Relaxed surfaces of Pt5S4 (P21/c)

Miller indices refer to the conventional cell with roughly a = 6.5 Å, b = 4.5 Å, c = 10.8 Å, beta = 101.5°. A slab's termination, or an adsorbate's site, needn't be the most stable one. Unless it was free, the lattice is the bulk crystal's, which may come from another functional.

A (10-2) slab with O added as an adsorbate (OPt40S32), relaxed in RPBE with the first 36 atoms held:
73
Lattice="9.0971 0 0 0 15.2024 0 0 0 22.0596" pbc="T T F"
S 3.774 2.47 5.945
S 8.323 2.47 5.945
S 3.049 10.071 5.945
S 7.597 10.071 5.945
Pt 0.567 4.423 6.114
Pt 5.116 4.423 6.114
Pt 1.707 12.025 6.114
Pt 6.256 12.025 6.114
S 2.284 6.023 6.371
S 6.832 6.023 6.371
S 4.539 13.624 6.371
S 9.087 13.624 6.371
Pt 0.61 0.797 6.987
Pt 5.158 0.797 6.987
Pt 1.665 8.398 6.987
Pt 6.213 8.398 6.987
Pt 2.091 2.921 7.593
Pt 6.64 2.921 7.593
Pt 0.183 10.522 7.593
Pt 4.732 10.522 7.593
Pt 3.619 5.033 8.158
Pt 8.168 5.033 8.158
Pt 3.203 12.635 8.158
Pt 7.752 12.635 8.158
S 0.169 7.322 8.489
S 4.717 7.322 8.489
S 2.106 14.923 8.489
S 6.654 14.923 8.489
Pt 3.671 1.419 9.079
Pt 8.219 1.419 9.079
Pt 3.152 9.02 9.079
Pt 7.701 9.02 9.079
S 0.445 3.368 9.239
S 4.993 3.368 9.239
S 1.83 10.97 9.239
S 6.378 10.97 9.239
S 2.717 5.499 10.318
S 7.259 5.506 10.317
S 4.113 13.104 10.319
S 8.654 13.116 10.321
Pt 1.394 7.445 10.48
Pt 5.939 7.451 10.484
Pt 5.441 15.047 10.488
Pt 0.882 15.062 10.48
S 2.449 1.549 11.074
S 6.997 1.548 11.071
S 8.922 9.139 11.076
S 4.362 9.153 11.082
Pt 1.344 3.84 11.398
Pt 5.896 3.835 11.4
Pt 5.48 11.439 11.413
Pt 0.924 11.462 11.366
Pt 4.364 5.939 11.967
Pt 8.906 5.947 11.966
Pt 7.03 13.531 12.006
Pt 2.473 13.567 11.957
Pt 3.955 0.479 12.574
Pt 8.497 0.469 12.578
Pt 2.874 8.048 12.582
Pt 7.427 8.064 12.575
S 0.018 2.847 13.19
S 4.568 2.844 13.195
S 6.8 10.447 13.183
S 2.233 10.476 13.177
Pt 2.838 4.435 13.444
Pt 7.388 4.441 13.447
Pt 8.58 12.027 13.444
Pt 3.975 12.071 13.477
S 1.49 6.377 13.626
S 6.044 6.39 13.621
S 0.798 14.03 13.613
S 5.344 14.013 13.63
O 1.127 10.741 14.292

A (10-2) slab with O added as an adsorbate (OPt40S32), relaxed in RPBE with the first 36 atoms held:
73
Lattice="9.0971 0 0 0 15.2024 0 0 0 22.0596" pbc="T T F"
S 3.774 2.47 5.945
S 8.323 2.47 5.945
S 3.049 10.071 5.945
S 7.597 10.071 5.945
Pt 0.567 4.423 6.114
Pt 5.116 4.423 6.114
Pt 1.707 12.025 6.114
Pt 6.256 12.025 6.114
S 2.284 6.023 6.371
S 6.832 6.023 6.371
S 4.539 13.624 6.371
S 9.087 13.624 6.371
Pt 0.61 0.797 6.987
Pt 5.158 0.797 6.987
Pt 1.665 8.398 6.987
Pt 6.213 8.398 6.987
Pt 2.091 2.921 7.593
Pt 6.64 2.921 7.593
Pt 0.183 10.522 7.593
Pt 4.732 10.522 7.593
Pt 3.619 5.033 8.158
Pt 8.168 5.033 8.158
Pt 3.203 12.635 8.158
Pt 7.752 12.635 8.158
S 0.169 7.322 8.489
S 4.717 7.322 8.489
S 2.106 14.923 8.489
S 6.654 14.923 8.489
Pt 3.671 1.419 9.079
Pt 8.219 1.419 9.079
Pt 3.152 9.02 9.079
Pt 7.701 9.02 9.079
S 0.445 3.368 9.239
S 4.993 3.368 9.239
S 1.83 10.97 9.239
S 6.378 10.97 9.239
S 2.715 5.502 10.311
S 7.264 5.501 10.325
S 4.106 13.103 10.318
S 8.654 13.106 10.319
Pt 5.945 7.45 10.48
Pt 1.394 7.454 10.48
Pt 0.882 15.054 10.481
Pt 5.428 15.053 10.479
S 2.449 1.548 11.072
S 6.991 1.549 11.071
S 4.378 9.147 11.074
S 8.938 9.159 11.064
Pt 1.351 3.842 11.397
Pt 5.888 3.84 11.406
Pt 0.931 11.446 11.4
Pt 5.48 11.439 11.399
Pt 8.914 5.946 11.968
Pt 4.387 5.97 12.024
Pt 2.463 13.553 11.967
Pt 7.008 13.553 11.966
Pt 3.947 0.473 12.575
Pt 8.492 0.473 12.574
Pt 2.872 8.08 12.584
Pt 7.432 8.065 12.58
S 0.033 2.836 13.193
S 4.562 2.856 13.192
S 2.265 10.457 13.186
S 6.793 10.456 13.204
Pt 3.988 12.049 13.445
Pt 8.527 12.049 13.447
Pt 7.384 4.442 13.457
Pt 2.834 4.45 13.454
S 1.499 6.402 13.614
S 6.066 6.393 13.628
S 0.773 13.998 13.61
S 5.328 14.004 13.614
O 5.598 6.712 15.019

A (10-2) slab with CO added as an adsorbate (COPt40S32), relaxed in RPBE with the first 36 atoms held:
74
Lattice="9.0971 0 0 0 15.2024 0 0 0 22.0596" pbc="T T F"
S 3.774 2.47 5.945
S 8.323 2.47 5.945
S 3.049 10.071 5.945
S 7.597 10.071 5.945
Pt 0.567 4.423 6.114
Pt 5.116 4.423 6.114
Pt 1.707 12.025 6.114
Pt 6.256 12.025 6.114
S 2.284 6.023 6.371
S 6.832 6.023 6.371
S 4.539 13.624 6.371
S 9.087 13.624 6.371
Pt 0.61 0.797 6.987
Pt 5.158 0.797 6.987
Pt 1.665 8.398 6.987
Pt 6.213 8.398 6.987
Pt 2.091 2.921 7.593
Pt 6.64 2.921 7.593
Pt 0.183 10.522 7.593
Pt 4.732 10.522 7.593
Pt 3.619 5.033 8.158
Pt 8.168 5.033 8.158
Pt 3.203 12.635 8.158
Pt 7.752 12.635 8.158
S 0.169 7.322 8.489
S 4.717 7.322 8.489
S 2.106 14.923 8.489
S 6.654 14.923 8.489
Pt 3.671 1.419 9.079
Pt 8.219 1.419 9.079
Pt 3.152 9.02 9.079
Pt 7.701 9.02 9.079
S 0.445 3.368 9.239
S 4.993 3.368 9.239
S 1.83 10.97 9.239
S 6.378 10.97 9.239
S 2.682 5.472 10.34
S 7.276 5.514 10.321
S 4.1 13.094 10.319
S 8.658 13.106 10.316
Pt 1.385 7.444 10.484
Pt 5.941 7.451 10.482
Pt 5.42 15.041 10.472
Pt 0.88 15.056 10.484
S 6.979 1.535 11.055
S 2.451 1.555 11.091
S 4.388 9.147 11.058
S 8.929 9.156 11.073
Pt 5.889 3.857 11.375
Pt 0.932 11.443 11.405
Pt 5.476 11.435 11.397
Pt 1.308 3.816 11.452
Pt 4.311 5.923 11.958
Pt 8.913 5.949 12.002
Pt 2.457 13.548 11.969
Pt 7.006 13.544 11.954
Pt 3.95 0.458 12.572
Pt 8.463 0.468 12.566
Pt 2.887 8.075 12.568
Pt 7.421 8.084 12.568
S 9.004 2.82 13.15
S 4.725 2.885 13.228
S 2.269 10.45 13.189
S 6.802 10.454 13.195
Pt 7.324 4.446 13.436
Pt 3.991 12.044 13.444
Pt 8.523 12.052 13.445
Pt 2.948 4.498 13.633
S 6.011 6.424 13.611
S 1.492 6.485 13.639
S 0.763 14.002 13.611
S 5.332 13.993 13.618
C 2.22 3.653 15.176
O 1.905 3.206 16.192

A (10-2) slab with CO added as an adsorbate (COPt40S32), relaxed in RPBE with the first 36 atoms held:
74
Lattice="9.0971 0 0 0 15.2024 0 0 0 22.0596" pbc="T T F"
S 3.774 2.47 5.945
S 8.323 2.47 5.945
S 3.049 10.071 5.945
S 7.597 10.071 5.945
Pt 0.567 4.423 6.114
Pt 5.116 4.423 6.114
Pt 1.707 12.025 6.114
Pt 6.256 12.025 6.114
S 2.284 6.023 6.371
S 6.832 6.023 6.371
S 4.539 13.624 6.371
S 9.087 13.624 6.371
Pt 0.61 0.797 6.987
Pt 5.158 0.797 6.987
Pt 1.665 8.398 6.987
Pt 6.213 8.398 6.987
Pt 2.091 2.921 7.593
Pt 6.64 2.921 7.593
Pt 0.183 10.522 7.593
Pt 4.732 10.522 7.593
Pt 3.619 5.033 8.158
Pt 8.168 5.033 8.158
Pt 3.203 12.635 8.158
Pt 7.752 12.635 8.158
S 0.169 7.322 8.489
S 4.717 7.322 8.489
S 2.106 14.923 8.489
S 6.654 14.923 8.489
Pt 3.671 1.419 9.079
Pt 8.219 1.419 9.079
Pt 3.152 9.02 9.079
Pt 7.701 9.02 9.079
S 0.445 3.368 9.239
S 4.993 3.368 9.239
S 1.83 10.97 9.239
S 6.378 10.97 9.239
S 2.714 5.507 10.318
S 7.26 5.511 10.32
S 8.641 13.1 10.324
S 4.09 13.093 10.37
Pt 1.389 7.454 10.478
Pt 5.938 7.467 10.484
Pt 0.87 15.05 10.478
Pt 5.423 15.051 10.482
S 2.434 1.548 11.067
S 6.99 1.552 11.066
S 4.374 9.174 11.081
S 8.915 9.154 11.072
Pt 1.336 3.845 11.401
Pt 5.888 3.845 11.399
Pt 0.933 11.447 11.4
Pt 5.43 11.455 11.496
Pt 4.358 5.957 11.965
Pt 8.904 5.959 11.968
Pt 2.447 13.566 11.989
Pt 6.993 13.558 11.984
Pt 3.941 0.484 12.572
Pt 8.48 0.486 12.576
Pt 2.876 8.079 12.568
Pt 7.415 8.084 12.58
S 4.558 2.861 13.191
S 9.096 2.86 13.191
S 2.213 10.405 13.179
S 6.786 10.463 13.224
Pt 2.835 4.456 13.444
Pt 7.379 4.458 13.446
Pt 8.526 12.05 13.448
S 1.495 6.407 13.613
S 6.037 6.408 13.616
S 0.757 14.015 13.617
S 5.396 14.092 13.64
Pt 4.026 12.072 13.661
C 3.345 12.352 15.425
O 3.038 12.462 16.531
